Relaxed point defects in Mg3BN3 (P63/mmc)

Each is one defect in a periodic cell, named by the atoms that it adds and removes. Nearby atoms may have rearranged, and its site needn't be the most stable one. Unless it was free, the lattice is the bulk crystal's, which may come from another functional.

One N vacancy (B18Mg54N53, charge +3), relaxed in r2SCAN:
125
Lattice="10.6047 0 0 5.3024 9.184 0 0 0 16.0051" pbc="T T T"
B 1.785 3.071 0.026
B 5.301 3.06 0.006
B 8.82 3.072 0.039
B 7.071 6.122 0.008
B 14.137 6.122 0.011
B 5.303 9.164 0.027
B 8.84 9.181 0.001
N 10.604 6.128 1.341
N 8.839 9.179 1.345
N 12.37 9.18 1.341
N 0.001 -0.001 1.382
N 1.766 3.06 1.38
N 5.299 3.056 1.352
N 8.836 3.062 1.395
N 7.073 6.123 1.354
N 14.133 6.123 1.357
Mg 10.607 2.039 1.681
Mg 3.559 2.014 1.939
Mg 7.039 2.011 1.938
Mg 5.301 5.101 1.942
Mg 8.85 5.143 1.936
Mg 12.358 5.136 1.937
Mg 7.103 8.154 1.937
Mg 10.608 8.165 1.944
Mg 14.107 8.156 1.938
N 3.55 2.012 4.001
N 7.055 2.016 4
Mg 5.3 3.067 3.997
Mg 1.989 3.191 4.033
Mg 8.615 3.194 4.007
N 5.301 5.099 4
N 8.848 5.136 4.001
N 12.357 5.134 4.001
Mg 3.544 6.117 3.991
Mg 7.054 6.117 3.996
Mg 10.604 6.148 3.993
N 7.106 8.161 4.001
N 10.606 8.161 4
N 14.105 8.163 4.001
Mg 5.303 8.919 4.037
Mg 8.864 9.171 3.987
Mg 12.347 9.173 3.996
Mg 3.573 2.001 6.064
Mg 7.035 2.008 6.063
Mg 5.299 5.102 6.057
Mg 8.85 5.148 6.066
Mg 12.358 5.153 6.065
Mg 7.122 8.147 6.066
Mg 14.09 8.146 6.064
Mg 10.605 8.167 6.055
Mg 10.6 2.043 6.318
N 1.768 3.061 6.591
N 8.832 3.064 6.603
N 5.303 9.18 6.587
N 5.3 3.056 6.652
N 7.073 6.121 6.651
N 10.602 6.132 6.665
N 14.132 6.122 6.657
N 8.842 9.177 6.671
N 12.367 9.18 6.666
B 1.787 3.072 7.947
B 5.303 9.161 7.943
B 5.302 3.061 7.997
B 8.817 3.074 7.959
B 7.071 6.121 7.996
B 10.604 6.129 8.01
B 14.138 6.122 8.002
B 8.842 9.181 8.015
B 12.369 9.182 8.011
N 7.074 0.002 9.347
N 1.771 3.063 9.281
N 5.303 3.064 9.335
N 8.836 3.064 9.292
N 3.537 6.123 9.34
N 7.071 6.122 9.334
N 10.606 6.122 9.347
N 5.303 9.182 9.276
N 3.535 0.002 9.352
Mg 1.767 1.02 9.95
Mg 8.837 1.017 9.949
Mg 5.305 1.023 9.959
Mg 3.538 4.081 9.953
Mg 7.063 4.084 9.954
Mg 10.608 4.084 9.95
Mg 5.304 7.14 9.951
Mg 8.837 7.142 9.958
Mg 12.372 7.143 9.959
N 1.763 1.025 12.001
N 5.303 1.023 12.004
N 8.845 1.022 12.002
Mg 5.298 3.06 12.004
Mg 8.834 3.058 12.003
Mg 12.369 3.06 12.016
N 3.531 4.078 12.003
N 7.075 4.081 12.004
N 10.604 4.076 12.003
Mg 3.531 6.116 11.997
Mg 7.065 6.121 12.003
Mg 10.604 6.119 12.001
N 5.302 7.149 12.002
N 8.838 7.142 12.005
N 12.377 7.145 12.004
Mg 5.301 9.182 12.017
Mg 8.833 9.182 11.995
Mg 12.367 9.182 12.003
Mg 12.374 7.142 14.05
Mg 1.776 1.015 14.054
Mg 5.302 1.021 14.05
Mg 8.829 1.019 14.055
Mg 3.543 4.088 14.052
Mg 7.063 4.084 14.055
Mg 10.602 4.089 14.055
Mg 5.301 7.131 14.054
Mg 8.837 7.144 14.051
N 3.536 0.001 14.669
N 7.072 0.001 14.664
N 1.771 3.063 14.697
N 5.303 3.064 14.674
N 8.835 3.064 14.711
N 3.536 6.123 14.679
N 7.071 6.122 14.676
N 10.606 6.123 14.664
N 5.303 9.181 14.698
B 10.605 6.128 16.001
B 12.371 9.181 16.001

One N vacancy (B18Mg54N53, charge +1), relaxed in r2SCAN:
125
Lattice="10.6047 0 0 5.3024 9.184 0 0 0 16.0051" pbc="T T T"
B 1.771 3.063 0.012
B 5.302 3.059 0.004
B 8.835 3.064 0.019
B 7.071 6.122 0.004
B 10.604 6.124 -0.001
B 14.138 6.123 0.006
B 5.303 9.18 0.015
B 8.839 9.183 0.002
B 12.37 9.183 0
N 5.3 3.056 1.347
N 7.07 6.122 1.347
N 10.602 6.123 1.342
N 14.136 6.123 1.349
N 8.837 9.182 1.345
N 12.369 9.182 1.342
N 10.605 0.003 1.363
N 8.84 3.059 1.367
N 12.369 3.059 1.36
Mg 10.605 2.042 1.85
Mg 3.546 2.028 1.952
Mg 7.057 2.027 1.953
Mg 5.302 5.101 1.956
Mg 8.841 5.121 1.953
Mg 12.365 5.118 1.953
Mg 7.086 8.157 1.954
Mg 10.605 8.162 1.956
Mg 14.122 8.16 1.954
N 3.533 2.032 4.001
N 7.07 2.032 4
Mg 1.84 3.104 4.01
Mg 5.302 3.067 3.999
Mg 8.764 3.105 4
N 5.302 5.102 4
N 8.842 5.106 4
N 12.363 5.106 4
Mg 3.538 6.119 3.997
Mg 7.066 6.12 3.999
Mg 10.602 6.131 3.998
N 7.076 8.166 4.001
N 10.604 8.163 4
N 14.133 8.167 4.002
Mg 5.304 9.097 4.01
Mg 8.843 9.176 3.996
Mg 12.362 9.178 4
Mg 3.55 2.024 6.049
Mg 7.056 2.026 6.048
Mg 5.301 5.102 6.044
Mg 8.84 5.122 6.047
Mg 12.367 5.124 6.049
Mg 7.091 8.156 6.047
Mg 10.604 8.163 6.044
Mg 14.118 8.157 6.046
Mg 10.603 2.042 6.153
N 10.603 0.002 6.63
N 8.838 3.06 6.634
N 12.369 3.059 6.632
N 5.301 3.057 6.654
N 7.07 6.122 6.655
N 10.602 6.124 6.66
N 14.136 6.124 6.657
N 8.838 9.18 6.662
N 12.369 9.181 6.66
B 1.771 3.063 7.98
B 5.302 3.06 7.997
B 8.833 3.064 7.982
B 7.071 6.123 7.998
B 10.604 6.125 8.003
B 14.139 6.124 8
B 5.302 9.18 7.978
B 8.839 9.182 8.005
B 12.371 9.182 8.003
N 0 0.001 9.315
N 3.536 0.001 9.343
N 7.072 0 9.341
N 1.768 3.061 9.316
N 5.303 3.062 9.336
N 8.839 3.062 9.318
N 3.536 6.124 9.338
N 7.071 6.123 9.337
N 10.606 6.123 9.341
Mg 1.769 1.019 9.965
Mg 5.304 1.02 9.968
Mg 8.835 1.019 9.965
Mg 3.536 4.082 9.964
Mg 7.067 4.082 9.964
Mg 10.606 4.085 9.965
Mg 5.303 7.141 9.964
Mg 8.837 7.143 9.968
Mg 12.371 7.143 9.967
Mg 0.003 0.003 12.008
Mg 7.066 0 12.003
N 1.769 1.022 12.003
N 5.299 1.023 12.003
N 8.838 1.018 12.003
Mg 5.305 3.062 12.003
Mg 8.839 3.058 12.002
Mg 12.369 3.062 12.008
N 3.531 4.077 12.003
N 7.075 4.081 12.003
N 10.601 4.082 12.002
Mg 3.535 6.12 12
Mg 7.068 6.124 12.003
Mg 10.607 6.126 12.002
N 5.299 7.147 12.003
N 8.835 7.138 12.003
N 12.376 7.143 12.003
Mg 8.839 9.18 12
Mg 1.772 1.017 14.041
Mg 5.302 1.019 14.038
Mg 8.833 1.019 14.041
Mg 3.539 4.085 14.042
Mg 7.067 4.082 14.043
Mg 10.604 4.086 14.04
Mg 5.302 7.138 14.042
Mg 8.838 7.145 14.038
Mg 12.372 7.143 14.038
N 0.001 0.001 14.684
N 3.536 0.001 14.669
N 7.071 0.001 14.667
N 1.768 3.062 14.681
N 5.303 3.061 14.67
N 8.839 3.062 14.688
N 3.535 6.123 14.673
N 7.071 6.123 14.67
N 10.605 6.123 14.666

One N vacancy (B18Mg54N53, charge -1), loosely relaxed in r2SCAN:
125
Lattice="10.6047 0 0 5.3024 9.184 0 0 0 16.0051" pbc="T T T"
B 14.136 6.125 0.042
B 9.015 2.814 0.059
B 1.767 3.055 0.066
B 7.068 6.135 0.077
B 8.827 9.176 0.059
B 12.381 9.176 0.059
N 5.3 3.03 1.217
N 10.614 6.098 1.212
N 1.798 3.034 1.408
N 8.831 3.034 1.408
N 3.533 6.082 1.381
N 7.078 6.081 1.416
N 8.837 9.15 1.399
N 12.407 9.144 1.399
Mg 10.579 1.883 1.851
Mg 7.046 2.062 1.931
Mg 8.894 5.065 1.918
Mg 12.327 5.106 1.947
Mg 10.617 8.075 1.948
Mg 14.28 8.165 1.948
Mg 3.597 2.039 1.951
Mg 5.303 5.017 1.95
Mg 6.961 8.175 1.956
Mg 1.761 3.021 3.819
Mg 8.863 3.018 3.8
Mg 3.538 6.091 3.903
Mg 7.091 6.085 3.854
Mg 8.846 9.151 3.877
Mg 12.39 9.159 3.853
N 3.542 2.012 3.985
N 7.078 2.016 3.977
N 10.62 1.992 3.956
N 5.311 5.073 3.985
N 8.852 5.064 3.976
N 12.375 5.07 3.982
N 7.104 8.115 4.011
N 10.621 8.137 3.981
N 14.14 8.124 4
Mg 5.312 3.029 4.144
Mg 10.605 6.093 4.14
Mg 5.324 9.136 4.114
Mg 3.478 1.987 6.017
Mg 7.147 1.984 6.007
Mg 10.61 2.071 5.997
Mg 8.786 5.03 6.008
Mg 12.425 5.031 6.016
Mg 5.317 5.14 6.019
Mg 7.135 8.094 6.036
Mg 14.094 8.116 6.027
Mg 10.617 8.206 6.016
N 5.311 3.032 6.541
N 10.607 6.094 6.543
N 5.311 9.153 6.558
N 1.766 3.029 6.735
N 8.85 3.028 6.723
N 3.537 6.091 6.709
N 7.078 6.082 6.741
N 8.848 9.159 6.732
N 12.379 9.162 6.733
B 0.001 -0.001 7.897
B 5.31 3.057 7.881
B 10.602 6.115 7.883
B 3.541 6.118 8.049
B 1.768 3.056 8.075
B 8.84 3.059 8.061
B 7.068 6.114 8.08
B 8.836 9.181 8.071
B 12.368 9.182 8.072
N 10.596 0.027 9.238
N 5.305 3.082 9.222
N 10.6 6.136 9.224
N 3.522 0.017 9.412
N 7.059 0.015 9.413
N 8.831 3.087 9.401
N 12.376 3.083 9.416
N 7.06 6.148 9.42
N 14.146 6.147 9.39
Mg 1.708 1.012 9.988
Mg 8.873 1.022 9.979
Mg 5.287 1.1 9.979
Mg 3.591 4.083 9.981
Mg 7.021 4.076 9.993
Mg 10.596 4.15 9.983
Mg 8.879 7.126 9.988
Mg 12.326 7.118 9.976
Mg 5.293 7.228 9.999
Mg 3.521 0.019 11.944
Mg 7.055 0.014 11.919
Mg 12.375 3.086 11.938
N 1.755 1.043 12.029
N 5.288 1.041 12.013
N 8.807 1.044 12.01
Mg 8.832 3.085 11.974
N 3.539 4.106 12.016
N 7.065 4.108 12.03
N 10.604 4.098 12.017
Mg 7.048 6.148 11.965
Mg 14.148 6.15 11.984
N 5.294 7.191 12.044
N 8.828 7.16 12.022
N 12.366 7.155 12.011
Mg 10.578 0.048 12.2
Mg 5.308 3.085 12.204
Mg 10.597 6.135 12.197
Mg 5.289 0.976 14.049
Mg 12.41 7.202 14.046
Mg 1.796 1.087 14.075
Mg 8.748 1.114 14.063
Mg 10.588 4.02 14.065
Mg 3.489 4.139 14.054
Mg 7.142 4.141 14.085
Mg 5.307 7.187 14.113
Mg 8.779 7.193 14.057
N 5.299 3.082 14.546
N 10.602 6.148 14.541
N 10.572 0.065 14.615
N 3.523 0.024 14.724
N 7.035 0.015 14.724
N 8.826 3.108 14.729
N 12.396 3.111 14.73
N 7.06 6.173 14.742
N 14.136 6.163 14.708
B 10.401 0.618 15.837
B 5.302 3.056 15.884
B 10.608 6.121 15.879

One Mg vacancy (B18Mg53N54, charge -2), relaxed in r2SCAN:
125
Lattice="10.6047 0 0 5.3024 9.184 0 0 0 16.0051" pbc="T T T"
B 1.815 3.09 0.067
B 8.787 3.092 0.067
B 5.302 9.127 0.065
N 5.302 3.063 1.292
N 3.536 6.121 1.294
N 7.067 6.12 1.293
N 10.604 6.149 1.294
N 8.861 9.169 1.296
N 12.348 9.17 1.296
N 1.953 3.168 1.377
N 8.646 3.173 1.376
N 5.303 8.962 1.375
Mg 3.573 2.036 1.934
Mg 7.031 2.036 1.934
Mg 8.823 5.14 1.934
Mg 12.387 5.139 1.934
Mg 7.095 8.132 1.934
Mg 14.116 8.133 1.934
Mg 5.303 5.102 1.952
Mg 10.605 8.163 1.96
Mg 10.605 0.146 3.655
Mg 8.963 2.988 3.655
Mg 12.246 2.988 3.656
Mg 3.523 0.007 4.012
Mg 7.081 0.006 4.011
N 3.523 2.046 3.964
N 7.084 2.044 3.963
Mg 5.303 3.05 4.015
N 5.303 5.103 3.985
N 8.842 5.09 3.964
N 12.369 5.089 3.964
Mg 7.079 6.127 4.017
Mg 10.605 6.109 4.013
Mg 14.129 6.129 4.013
N 7.062 8.173 3.964
N 10.605 8.165 3.989
N 14.151 8.175 3.963
N 10.605 2.042 4.21
Mg 3.447 2.085 5.986
Mg 7.156 2.085 5.986
Mg 8.843 5.003 5.986
Mg 12.368 5.004 5.986
Mg 5.302 5.103 6.013
Mg 6.989 8.218 5.986
Mg 10.604 8.164 6.018
Mg 14.22 8.216 5.987
Mg 10.604 2.041 6.14
N 3.514 0.011 6.625
N 7.088 0.01 6.625
N 5.3 3.057 6.616
N 7.071 6.123 6.617
N 10.604 6.098 6.623
N 14.136 6.122 6.617
N 1.792 3.074 6.84
N 8.81 3.075 6.841
N 5.301 9.153 6.84
B 3.522 0.009 7.963
B 7.081 0.008 7.963
B 5.301 3.06 7.954
B 7.072 6.125 7.955
B 10.605 6.109 7.961
B 14.137 6.124 7.956
B 1.79 3.075 8.168
B 8.813 3.076 8.169
B 5.302 9.158 8.168
N 3.537 0.002 9.308
N 7.068 0.001 9.307
N 5.302 3.065 9.299
N 3.535 6.125 9.301
N 7.07 6.125 9.3
N 10.605 6.127 9.306
N 1.775 3.067 9.51
N 8.831 3.068 9.511
N 5.303 9.179 9.51
Mg 1.803 1.001 10.008
Mg 5.302 1.024 9.968
Mg 8.8 1.001 10.008
Mg 3.574 4.106 9.991
Mg 7.028 4.107 9.99
Mg 10.604 4.126 10.008
Mg 5.302 7.099 9.99
Mg 8.836 7.144 9.968
Mg 12.372 7.143 9.968
Mg 0 0.001 11.944
Mg 1.768 3.064 11.944
Mg 8.836 3.063 11.944
N 1.772 1.019 12.033
N 5.3 1.023 12.012
N 8.831 1.017 12.033
N 3.541 4.086 12.024
N 7.062 4.088 12.023
N 10.603 4.089 12.033
N 5.301 7.136 12.023
N 8.836 7.143 12.012
N 12.372 7.145 12.012
Mg 3.531 0.003 12.085
Mg 7.072 0.004 12.084
Mg 5.303 3.068 12.092
Mg 3.538 6.122 12.089
Mg 7.066 6.124 12.092
Mg 10.605 6.121 12.086
Mg 5.302 1.025 14.053
Mg 1.715 1.052 14.074
Mg 8.888 1.053 14.074
Mg 10.604 4.022 14.074
Mg 3.487 4.057 14.064
Mg 7.117 4.057 14.064
Mg 8.833 7.143 14.054
Mg 12.374 7.143 14.053
Mg 5.302 7.199 14.064
N 3.535 0.003 14.624
N 7.07 0.003 14.624
N 5.303 3.064 14.621
N 7.07 6.125 14.622
N 10.605 6.125 14.622
N 14.139 6.126 14.623
N 10.604 0.016 14.713
N 8.849 3.057 14.714
N 12.36 3.057 14.714
B 5.302 3.065 15.965
B 3.537 6.123 15.967
B 7.067 6.122 15.966
B 10.604 6.134 15.965
B 8.847 9.179 15.967
B 12.362 9.179 15.966

One B vacancy (B17Mg54N54, charge -3), loosely relaxed in r2SCAN:
125
Lattice="10.6047 0 0 5.3024 9.184 0 0 0 16.0051" pbc="T T T"
B 3.56 0.001 0
B 1.781 3.082 -0.001
B 5.302 3.062 0.023
B 8.825 3.083 0
B 7.083 6.101 0
B 14.126 6.102 0
B 12.348 9.183 0
N 8.821 3.091 1.339
N 12.386 3.092 1.338
N 7.089 6.094 1.339
N 10.603 6.121 1.316
N 14.117 6.092 1.339
N 8.871 9.18 1.339
N 12.335 9.179 1.339
N 5.301 3.061 1.361
N 15.903 9.182 1.681
Mg 10.606 1.928 1.882
Mg 3.507 2.025 1.938
Mg 7.097 2.024 1.937
Mg 5.302 5.136 1.937
Mg 8.844 5.105 1.946
Mg 12.363 5.106 1.947
Mg 6.972 8.221 1.883
Mg 10.604 8.154 1.947
Mg 14.234 8.218 1.883
Mg 5.301 9.182 3.769
Mg 5.304 3.062 3.914
Mg 8.856 3.059 3.934
Mg 12.353 3.057 3.937
Mg 7.076 6.14 3.935
Mg 14.132 6.14 3.936
Mg 8.826 9.17 3.938
Mg 12.381 9.169 3.938
N 3.538 2.044 3.976
N 7.072 2.042 3.974
N 10.605 2.087 4.007
N 5.303 5.103 3.975
N 8.84 5.105 3.981
N 12.372 5.103 3.983
Mg 10.605 6.121 4.01
N 7.112 8.141 4.007
N 14.099 8.142 4.008
N 10.604 8.162 3.983
Mg 3.534 2.04 6.007
Mg 7.071 2.04 6.006
Mg 10.604 2.016 5.999
Mg 5.303 5.105 6.006
Mg 8.82 5.092 6.011
Mg 12.386 5.093 6.013
Mg 7.049 8.175 5.999
Mg 10.604 8.181 6.012
Mg 14.159 8.175 5.999
N 10.602 6.121 6.65
N 3.538 0.01 6.663
N 7.063 0.01 6.664
N 1.778 3.058 6.662
N 5.301 3.061 6.673
N 8.824 3.058 6.663
N 3.541 6.111 6.664
N 7.061 6.112 6.664
N 15.905 9.182 6.67
B 0 0 8.003
B 3.542 0 8.002
B 7.063 -0.001 8.003
B 1.771 3.067 8.001
B 5.303 3.062 8.014
B 8.834 3.066 8.002
B 3.531 6.117 8.002
B 7.073 6.118 8.002
B 10.604 6.122 7.991
N 0.002 0.002 9.337
N 8.846 3.072 9.34
N 12.366 3.073 9.339
N 7.083 6.125 9.341
N 10.605 6.123 9.332
N 14.128 6.126 9.341
N 8.844 9.173 9.34
N 12.369 9.173 9.342
N 5.304 3.063 9.355
Mg 1.749 1.01 10.005
Mg 5.303 1.003 9.992
Mg 8.858 1.009 10.006
Mg 3.52 4.091 9.993
Mg 7.086 4.091 9.994
Mg 10.605 4.079 9.999
Mg 8.836 7.144 9.998
Mg 12.373 7.143 9.998
Mg 5.303 7.167 10.006
N 1.808 1.043 11.997
N 5.301 1.021 12.022
N 8.796 1.041 11.997
Mg 5.304 3.062 11.994
N 3.536 4.08 12.023
N 7.068 4.081 12.024
N 10.602 4.08 12.03
N 5.3 7.096 11.997
N 8.837 7.141 12.03
N 12.37 7.142 12.03
Mg 3.524 0.014 12.067
Mg 7.081 0.015 12.066
Mg 1.775 3.045 12.068
Mg 8.83 3.043 12.071
Mg 3.553 6.125 12.067
Mg 7.051 6.126 12.071
Mg 10.605 6.122 12.091
Mg 0.002 0.002 12.238
Mg 1.674 0.966 14.121
Mg 5.304 1.03 14.057
Mg 8.932 0.964 14.122
Mg 10.605 4.049 14.068
Mg 3.544 4.079 14.058
Mg 7.062 4.078 14.059
Mg 8.809 7.16 14.067
Mg 12.398 7.158 14.067
Mg 5.302 7.254 14.122
N 0.002 0.002 14.318
N 10.604 6.123 14.644
N 3.573 0.004 14.666
N 7.036 0.003 14.667
N 1.79 3.092 14.665
N 5.303 3.062 14.689
N 8.818 3.09 14.666
N 3.52 6.093 14.666
N 7.086 6.093 14.666
B 10.604 6.122 15.982

One interstitial Mg atom (B18Mg55N54, charge +2), relaxed in r2SCAN:
127
Lattice="10.6047 0 0 5.3024 9.184 0 0 0 16.0051" pbc="T T T"
B 0.053 0.031 0.038
B 3.478 0.033 0.039
B 1.767 2.995 0.039
B 7.069 0.007 0.065
B 3.541 6.119 0.065
B 10.598 6.119 0.066
N 5.367 3.098 1.254
N 8.769 3.099 1.255
N 7.068 6.044 1.256
N 7.067 0.014 1.413
N 0.096 0.055 1.392
N 3.431 0.059 1.393
N 1.765 2.941 1.393
N 3.546 6.113 1.413
N 10.59 6.114 1.414
Mg 3.717 2.147 1.891
Mg 10.42 2.145 1.891
Mg 7.068 7.952 1.892
Mg 7.069 2.092 1.964
Mg 5.346 5.075 1.963
Mg 8.792 5.076 1.963
Mg 12.372 5.06 1.969
Mg 10.568 8.184 1.97
Mg 14.174 8.184 1.968
Mg 1.77 1.022 3.067
Mg 7.069 0.006 3.891
Mg 3.539 6.118 3.889
Mg 10.597 6.121 3.888
N 3.426 1.975 3.959
N 7.067 2.041 4.008
N 10.716 1.977 3.959
N 5.302 5.103 4.008
N 8.838 5.101 4.007
N 12.37 5.176 4.022
N 10.667 8.127 4.023
N 14.077 8.126 4.022
N 7.067 8.292 3.96
Mg 5.298 3.061 4.146
Mg 8.836 3.059 4.145
Mg 7.07 6.122 4.146
Mg 12.371 3.246 4.243
Mg 8.995 9.088 4.242
Mg 15.747 9.092 4.24
Mg 3.512 2.028 6.061
Mg 7.069 1.976 6.053
Mg 10.623 2.028 6.06
Mg 5.245 5.133 6.053
Mg 8.891 5.134 6.053
Mg 12.371 5.227 6.078
Mg 10.712 8.1 6.078
Mg 14.031 8.101 6.077
Mg 7.069 8.186 6.062
N 5.277 3.046 6.553
N 8.857 3.047 6.552
N 12.369 3.095 6.569
N 7.066 6.147 6.552
N 8.866 9.165 6.569
N 15.875 9.165 6.57
N 10.608 6.124 6.748
N 14.133 6.125 6.747
N 12.37 9.177 6.748
B 5.288 3.053 7.903
B 8.849 3.054 7.902
B 12.371 3.086 7.922
B 7.068 6.137 7.903
B 8.858 9.172 7.922
B 15.886 9.171 7.922
B 7.07 0.001 8.09
B 3.535 6.123 8.089
B 10.603 6.122 8.09
N 5.302 3.062 9.237
N 8.839 3.062 9.237
N 7.07 6.124 9.237
N 0.001 0.001 9.256
N 3.536 0.002 9.256
N 1.768 3.062 9.256
N 7.071 0.007 9.424
N 3.541 6.121 9.423
N 10.601 6.121 9.424
Mg 1.767 1.021 9.932
Mg 7.069 4.082 9.943
Mg 5.282 1.05 9.958
Mg 8.858 1.051 9.958
Mg 3.55 4.049 9.958
Mg 10.589 4.049 9.958
Mg 5.338 7.146 9.958
Mg 8.801 7.146 9.958
Mg 12.372 7.144 9.995
Mg 7.069 0.002 11.923
Mg 3.537 6.121 11.922
Mg 10.605 6.123 11.922
Mg 0.003 0.002 11.999
Mg 3.534 -0.001 11.998
N 1.768 1.021 11.982
N 5.292 1.019 11.995
N 8.845 1.017 11.995
Mg 12.37 3.061 11.998
N 3.528 4.073 11.995
N 7.07 4.082 11.975
N 10.607 4.075 11.995
N 8.833 7.149 11.995
N 12.373 7.143 12.022
N 5.303 7.152 11.995
Mg 5.3 3.061 12.073
Mg 8.84 3.058 12.073
Mg 7.068 6.127 12.073
Mg 1.767 1.02 14.031
Mg 5.318 0.985 14.033
Mg 8.822 0.987 14.033
Mg 3.512 4.113 14.033
Mg 7.069 4.082 14
Mg 10.626 4.112 14.034
Mg 5.265 7.147 14.033
Mg 8.874 7.147 14.034
Mg 12.372 7.143 14.048
N 5.305 3.063 14.584
N 8.836 3.064 14.586
N 7.07 6.121 14.586
N 0.003 0.002 14.709
N 3.533 0.003 14.711
N 7.071 -0.001 14.733
N 1.768 3.059 14.711
N 10.607 6.124 14.734
N 14.139 6.125 14.733
B 5.339 3.082 15.916
B 8.799 3.084 15.918
B 7.069 6.078 15.918

One interstitial B atom (B19Mg54N54, charge +3), relaxed in r2SCAN:
127
Lattice="10.6047 0 0 5.3024 9.184 0 0 0 16.0051" pbc="T T T"
B 10.606 6.124 0.015
B 14.137 6.124 0.018
B 12.373 9.182 0.016
B 5.269 3.043 0.123
B 8.866 3.043 0.127
B 7.07 6.155 0.131
N 12.369 3.07 1.291
N 8.843 9.177 1.298
N 15.9 9.18 1.294
N 10.608 6.124 1.364
N 14.134 6.125 1.367
N 12.373 9.178 1.365
N 5.246 3.029 1.482
N 8.886 3.029 1.486
N 7.069 6.177 1.49
Mg 3.444 1.99 1.883
Mg 7.065 2.005 1.929
Mg 10.691 1.992 1.888
Mg 5.268 5.116 1.93
Mg 8.871 5.118 1.929
Mg 12.371 5.101 1.917
Mg 10.606 8.163 1.916
Mg 14.143 8.166 1.917
Mg 7.069 8.261 1.889
Mg 5.372 3.099 3.937
Mg 8.755 3.107 3.937
Mg 7.067 6.019 3.933
Mg 10.613 6.126 3.917
Mg 14.132 6.129 3.909
Mg 12.371 9.174 3.914
B 1.771 1.025 3.977
N 3.092 1.787 3.995
N 11.053 1.784 3.996
N 7.067 2.02 3.984
N 5.28 5.107 3.985
N 8.857 5.112 3.984
N 12.373 5.197 3.995
N 10.684 8.115 3.994
N 14.062 8.12 3.994
N 7.071 8.684 3.996
Mg 12.371 3.302 4.19
Mg 9.043 9.066 4.181
Mg 15.705 9.067 4.189
Mg 7.066 1.999 6.034
Mg 5.264 5.121 6.035
Mg 8.873 5.121 6.035
Mg 3.504 2.022 6.112
Mg 10.633 2.025 6.109
Mg 12.372 5.23 6.076
Mg 10.712 8.103 6.074
Mg 14.034 8.101 6.074
Mg 7.071 8.193 6.106
N 5.262 3.039 6.55
N 8.869 3.038 6.547
N 12.37 3.112 6.541
N 7.068 6.159 6.547
N 8.878 9.157 6.544
N 15.865 9.158 6.539
N 7.07 0.002 6.696
N 3.537 6.121 6.699
N 10.6 6.121 6.696
B 8.854 3.049 7.905
B 5.281 3.05 7.907
B 12.371 3.103 7.898
B 7.069 6.142 7.904
B 8.871 9.163 7.901
B 15.873 9.164 7.896
B 7.07 0.006 8.042
B 3.54 6.121 8.045
B 10.598 6.121 8.043
N 3.537 0 9.23
N 10.603 0 9.225
N 5.301 3.063 9.242
N 8.837 3.062 9.24
N 12.372 3.066 9.226
N 7.069 6.123 9.239
N 7.071 0.004 9.375
N 3.539 6.123 9.377
N 10.601 6.122 9.375
Mg 1.765 1.021 9.944
Mg 7.068 4.081 9.927
Mg 5.281 1.024 9.953
Mg 8.858 1.023 9.953
Mg 3.524 4.062 9.954
Mg 10.613 4.062 9.953
Mg 12.371 7.143 9.979
Mg 5.316 7.162 9.953
Mg 8.823 7.16 9.952
Mg 7.069 0.005 11.959
N 1.766 1.021 11.979
N 5.296 1.031 11.994
N 8.84 1.031 11.994
Mg 5.307 3.063 11.976
Mg 8.833 3.063 11.975
N 3.543 4.072 11.995
N 7.069 4.082 12.005
N 10.593 4.073 11.994
Mg 3.537 6.121 11.954
Mg 7.069 6.119 11.974
Mg 10.603 6.121 11.961
N 5.312 7.139 11.995
N 8.824 7.138 11.993
N 12.372 7.144 12
Mg 0 -0.001 12.064
Mg 12.371 3.065 12.063
Mg 8.837 9.182 12.061
Mg 1.768 1.019 14.019
Mg 5.325 1.036 14.037
Mg 8.811 1.038 14.038
Mg 3.56 4.096 14.038
Mg 10.575 4.095 14.038
Mg 5.305 7.113 14.039
Mg 8.832 7.114 14.038
Mg 12.372 7.143 14.023
Mg 7.069 4.082 14.081
N 10.6 -0.001 14.617
N 12.371 3.067 14.615
N 8.841 9.182 14.621
N 7.07 0.002 14.688
N 3.536 6.123 14.691
N 10.602 6.123 14.687
N 5.305 3.064 14.794
N 8.835 3.063 14.799
N 7.07 6.121 14.802
B 12.37 3.075 15.948
B 15.896 9.179 15.95
B 8.848 9.176 15.954
